Relaxed point defects in RbK2PrV2O8 (P-3m1)

Each is one defect in a periodic cell, named by the atoms that it adds and removes. Nearby atoms may have rearranged, and its site needn't be the most stable one. Unless it was free, the lattice is the bulk crystal's, which may come from another functional.

One O vacancy (K8O31Pr4Rb4V8), loosely relaxed in r2SCAN:
55
Lattice="-6.0757 0 7.7462 -6.0757 0 -7.7462 0 -10.5235 0" pbc="T T T"
Rb -6.075 -0.002 -7.737
O -6.072 -3.461 -7.562
V -6.075 -3.439 -5.894
K -6.076 -7.022 -5.531
O -7.705 -9.571 -5.254
O -4.445 -9.574 -5.259
O -7.481 -4.26 -5.282
O -4.672 -4.262 -5.276
O -6.076 -1.814 -5.283
Pr -9.057 -5.291 -3.865
Pr -3.093 -5.294 -3.862
Pr -6.074 -10.455 -3.812
O -9.175 -3.377 -2.482
O -2.974 -3.378 -2.482
O -7.703 -0.987 -2.472
O -4.446 -0.987 -2.47
K -9.119 -8.766 -2.384
K -3.024 -8.766 -2.383
K -6.075 -3.505 -2.373
O -6.075 -8.752 -2.178
O -4.568 -6.155 -2.229
O -7.568 -6.148 -2.24
V -6.07 -7.017 -2.128
V -9.127 -1.762 -1.846
V -3.021 -1.763 -1.845
O -9.095 -1.794 -0.181
O -3.051 -1.797 -0.18
Rb -9.3 -5.135 -0.018
Rb -2.844 -5.136 -0.019
Rb -6.076 -0.278 0.012
O -9.162 -8.788 0.181
O -2.985 -8.793 0.183
O -6.079 -3.499 0.212
V -9.117 -8.778 1.839
V -3.033 -8.778 1.84
V -6.077 -3.554 1.875
K -6.076 -7.014 2.211
O -7.687 -9.586 2.419
O -4.463 -9.587 2.42
O -9.111 -7.14 2.428
O -3.04 -7.139 2.427
K -9.125 -1.754 2.437
K -3.026 -1.753 2.437
O -7.488 -4.383 2.461
O -4.665 -4.384 2.46
O -6.077 -1.939 2.53
Pr -6.075 -10.518 3.864
O -7.473 -6.183 5.217
O -4.664 -6.191 5.225
O -6.075 -8.638 5.257
K -6.076 -3.509 5.29
O -7.702 -0.907 5.309
O -4.448 -0.907 5.31
V -6.073 -6.998 5.829
O -6.076 -6.943 7.486

One O vacancy (K8O31Pr4Rb4V8, charge +1, atomic moments summing to 0.7 μB), loosely relaxed in r2SCAN:
55
Lattice="-6.0757 0 7.7462 -6.0757 0 -7.7462 0 -10.5235 0" pbc="T T T"
O -6.169 -3.542 -7.507
V -6.072 -3.553 -5.843
O -7.602 -9.679 -5.64
K -5.983 -7.086 -5.378
O -4.605 -4.296 -5.308
O -7.398 -4.452 -5.155
O -6.101 -1.929 -5.227
O -4.274 -9.681 -5.035
Pr -6.121 -0.003 -3.896
O -6.401 -8.501 -2.689
O -3.007 -3.344 -2.571
O -4.677 -6.114 -2.46
O -8.987 -3.459 -2.464
K -6.021 -3.518 -2.395
O -7.736 -0.918 -2.439
O -4.509 -0.93 -2.409
K -9.15 -8.781 -2.309
K -2.872 -8.856 -2.155
V -9.099 -1.823 -1.851
V -3.074 -1.754 -1.859
V -5.921 -7.11 -1.794
O -6.967 -6.483 -0.66
O -3.087 -1.864 -0.201
O -9.137 -1.831 -0.187
Rb -2.673 -5.138 -0.062
Rb -9.342 -5.056 0.018
Rb -6.181 -0.317 0.028
Rb -11.855 -0.184 0.032
O -6.149 -3.233 0.179
O -9.305 -8.996 0.263
O -3.423 -8.328 0.383
V -6.059 -3.496 1.809
V -9.068 -8.839 1.897
K -6.17 -7.02 1.896
V -2.975 -8.729 1.953
O -4.653 -4.482 2.231
O -7.533 -9.534 2.356
O -9.095 -7.166 2.385
O -7.47 -4.322 2.372
K -3.004 -1.667 2.377
K -9.113 -1.802 2.458
O -5.975 -1.962 2.616
O -4.264 -9.611 2.707
O -2.696 -7.278 2.873
Pr -9.054 -5.301 3.816
Pr -3.186 -5.214 3.769
Pr -6.059 -10.488 3.93
O -7.328 -6.15 5.146
O -4.474 -1.094 5.287
O -7.751 -0.872 5.328
O -6.065 -8.671 5.445
O -4.498 -6.287 5.374
K -6.16 -3.413 5.359
V -6.005 -6.992 5.904
O -6.171 -6.823 7.546

One O vacancy (K8O31Pr4Rb4V8, charge +2), relaxed in r2SCAN:
55
Lattice="-6.0757 0 7.7462 -6.0757 0 -7.7462 0 -10.5235 0" pbc="T T T"
O -6.077 -3.869 -7.487
V -6.077 -3.565 -5.852
O -6.07 -1.843 -5.564
K -6.073 -7.006 -5.395
O -7.484 -4.286 -5.133
O -4.682 -4.301 -5.125
Pr -6.071 -10.469 -4.282
Pr -9.112 -5.224 -3.715
Pr -3.045 -5.225 -3.714
O -7.754 -0.894 -2.936
O -4.39 -0.894 -2.933
O -6.078 -8.651 -2.476
K -9.207 -8.831 -2.27
K -2.947 -8.828 -2.27
K -6.075 -3.467 -2.27
O -7.41 -6.333 -2.16
O -8.92 -3.413 -2.235
O -3.231 -3.414 -2.23
O -4.74 -6.34 -2.141
V -9 -1.69 -1.995
V -3.145 -1.691 -1.991
V -6.081 -7.197 -1.646
O -8.772 -1.308 -0.39
O -3.369 -1.302 -0.387
Rb -6.071 -0.135 -0.087
Rb -2.838 -5.257 0.142
Rb -9.305 -5.243 0.145
O -8.29 -8.235 0.255
O -3.835 -8.244 0.263
O -6.075 -4.055 0.303
V -8.958 -8.634 1.789
V -3.177 -8.638 1.799
O -10.469 -9.498 1.904
O -1.667 -9.504 1.916
V -6.08 -3.633 1.919
O -6.07 -1.918 2.212
K -9.109 -1.674 2.207
K -3.038 -1.676 2.209
O -7.773 -9.574 2.613
O -4.369 -9.577 2.616
K -6.074 -7.055 2.603
O -9.188 -7.163 2.68
O -2.954 -7.165 2.689
O -7.499 -4.308 2.676
O -4.682 -4.33 2.693
Pr -6.072 -0.13 3.812
O -6.072 -8.687 5.187
O -7.669 -1.122 5.226
O -4.478 -1.118 5.229
O -4.647 -6.251 5.398
O -7.494 -6.248 5.378
K -6.073 -3.536 5.418
V -6.075 -7.105 5.92
Rb -6.079 -0.063 7.53
O -6.089 -7.275 7.569

One O vacancy (K8O31Pr4Rb4V8, charge +1, atomic moments summing to 0.8 μB), relaxed in HSE06:
55
Lattice="-6.0757 0 7.7462 -6.0757 0 -7.7462 0 -10.5235 0" pbc="T T T"
O -6.072 -3.555 -7.494
V -6.075 -3.501 -5.846
K -6.075 -7.053 -5.467
O -7.709 -9.562 -5.253
O -4.441 -9.563 -5.256
O -6.074 -1.865 -5.281
O -7.473 -4.308 -5.23
O -4.68 -4.31 -5.225
Pr -6.074 -0.015 -3.891
O -9.173 -3.362 -2.52
O -2.977 -3.362 -2.521
O -7.694 -0.969 -2.496
O -4.455 -0.967 -2.495
K -9.168 -8.799 -2.358
K -2.979 -8.799 -2.358
O -7.503 -6.177 -2.366
O -4.635 -6.183 -2.358
K -6.074 -3.467 -2.393
O -6.075 -8.669 -2.347
V -6.072 -7.008 -2
V -9.117 -1.75 -1.89
V -3.032 -1.75 -1.89
O -9.093 -1.791 -0.245
O -3.054 -1.792 -0.245
Rb -9.399 -5.095 -0.012
Rb -2.748 -5.098 -0.013
Rb -6.075 -0.329 0.005
O -9.073 -8.732 0.242
O -3.073 -8.735 0.242
O -6.074 -3.504 0.213
V -9.101 -8.759 1.887
V -3.048 -8.758 1.887
V -6.075 -3.554 1.86
O -7.48 -4.393 2.422
O -4.674 -4.396 2.425
K -9.116 -1.731 2.368
K -3.033 -1.731 2.368
O -7.69 -9.569 2.48
O -4.46 -9.568 2.479
O -9.111 -7.14 2.499
O -3.04 -7.139 2.496
K -6.075 -7.042 2.462
O -6.074 -1.954 2.526
Pr -9.083 -5.245 3.853
Pr -3.066 -5.245 3.853
Pr -6.074 -0.013 3.871
O -7.468 -6.196 5.221
O -4.67 -6.203 5.228
O -6.075 -8.635 5.251
O -7.714 -0.897 5.285
O -4.435 -0.896 5.286
K -6.075 -3.464 5.361
V -6.073 -7.008 5.839
O -6.077 -6.962 7.483
Rb -6.076 0 7.738

One O vacancy (K8O31Pr4Rb4V8), loosely relaxed in HSE06:
55
Lattice="-6.0757 0 7.7462 -6.0757 0 -7.7462 0 -10.5235 0" pbc="T T T"
Rb -6.075 -0.017 -7.733
O -6.071 -3.473 -7.507
V -6.075 -3.457 -5.856
K -6.076 -7.028 -5.538
O -7.479 -4.272 -5.257
O -4.674 -4.274 -5.253
O -6.075 -1.838 -5.257
O -7.713 -9.575 -5.22
O -4.437 -9.577 -5.224
Pr -9.071 -5.278 -3.867
Pr -3.079 -5.279 -3.865
Pr -6.074 -10.479 -3.813
O -9.18 -3.361 -2.517
O -2.969 -3.362 -2.516
O -7.708 -0.984 -2.493
O -4.442 -0.985 -2.49
K -9.117 -8.764 -2.328
K -3.028 -8.766 -2.326
O -4.569 -6.152 -2.287
O -7.57 -6.145 -2.296
K -6.075 -3.509 -2.331
O -6.075 -8.752 -2.239
V -6.072 -7.016 -2.185
V -9.129 -1.755 -1.881
V -3.02 -1.756 -1.881
O -9.096 -1.788 -0.234
O -3.05 -1.79 -0.233
Rb -9.294 -5.116 -0.029
Rb -2.85 -5.116 -0.029
Rb -6.076 -0.28 0.003
O -9.163 -8.784 0.243
O -2.983 -8.787 0.244
O -6.077 -3.499 0.262
V -9.117 -8.779 1.885
V -3.033 -8.778 1.886
V -6.076 -3.552 1.909
K -6.075 -7.009 2.181
O -7.689 -9.586 2.447
O -4.46 -9.587 2.447
K -9.125 -1.761 2.393
K -3.023 -1.76 2.393
O -9.109 -7.147 2.464
O -3.042 -7.145 2.463
O -7.48 -4.385 2.474
O -4.671 -4.385 2.473
O -6.075 -1.944 2.561
Pr -6.074 -0.001 3.871
O -6.076 -8.634 5.23
O -7.468 -6.186 5.195
O -4.671 -6.192 5.201
K -6.075 -3.505 5.336
O -7.707 -0.896 5.29
O -4.443 -0.896 5.29
V -6.073 -6.999 5.795
O -6.077 -6.949 7.44

One O vacancy (K8O31Pr4Rb4V8, charge +2), loosely relaxed in HSE06:
55
Lattice="-6.0757 0 7.7462 -6.0757 0 -7.7462 0 -10.5235 0" pbc="T T T"
O -6.076 -3.869 -7.427
V -6.079 -3.566 -5.809
O -6.071 -1.845 -5.547
K -6.072 -7.016 -5.449
O -7.483 -4.284 -5.105
O -4.687 -4.3 -5.097
Pr -6.072 -10.503 -4.283
Pr -9.134 -5.225 -3.73
Pr -3.022 -5.223 -3.73
O -7.748 -0.91 -2.958
O -4.396 -0.908 -2.956
O -6.08 -8.626 -2.502
O -8.93 -3.416 -2.277
O -3.22 -3.417 -2.274
K -9.22 -8.835 -2.226
K -2.93 -8.833 -2.226
O -7.41 -6.327 -2.172
O -4.746 -6.334 -2.157
K -6.075 -3.473 -2.221
V -9 -1.7 -2.037
V -3.145 -1.701 -2.037
V -6.083 -7.178 -1.699
O -8.778 -1.328 -0.445
O -3.361 -1.324 -0.446
Rb -6.07 -0.137 -0.078
Rb -2.827 -5.257 0.137
Rb -9.315 -5.241 0.142
O -8.334 -8.235 0.315
O -3.787 -8.246 0.321
O -6.076 -4.054 0.362
V -8.972 -8.637 1.838
V -3.164 -8.642 1.847
O -10.473 -9.497 1.946
O -1.662 -9.502 1.959
V -6.081 -3.624 1.958
O -6.07 -1.916 2.229
K -9.107 -1.672 2.156
K -3.041 -1.674 2.156
O -7.779 -9.576 2.633
O -4.362 -9.581 2.637
K -6.073 -7.059 2.555
O -9.191 -7.169 2.718
O -2.949 -7.172 2.726
O -7.495 -4.301 2.7
O -4.685 -4.323 2.714
Pr -6.072 -0.115 3.814
O -6.072 -8.675 5.166
O -7.678 -1.121 5.19
O -4.466 -1.116 5.195
O -7.49 -6.236 5.357
O -4.652 -6.24 5.377
K -6.073 -3.53 5.477
V -6.075 -7.097 5.885
O -6.091 -7.271 7.515
Rb -6.08 -0.035 7.539
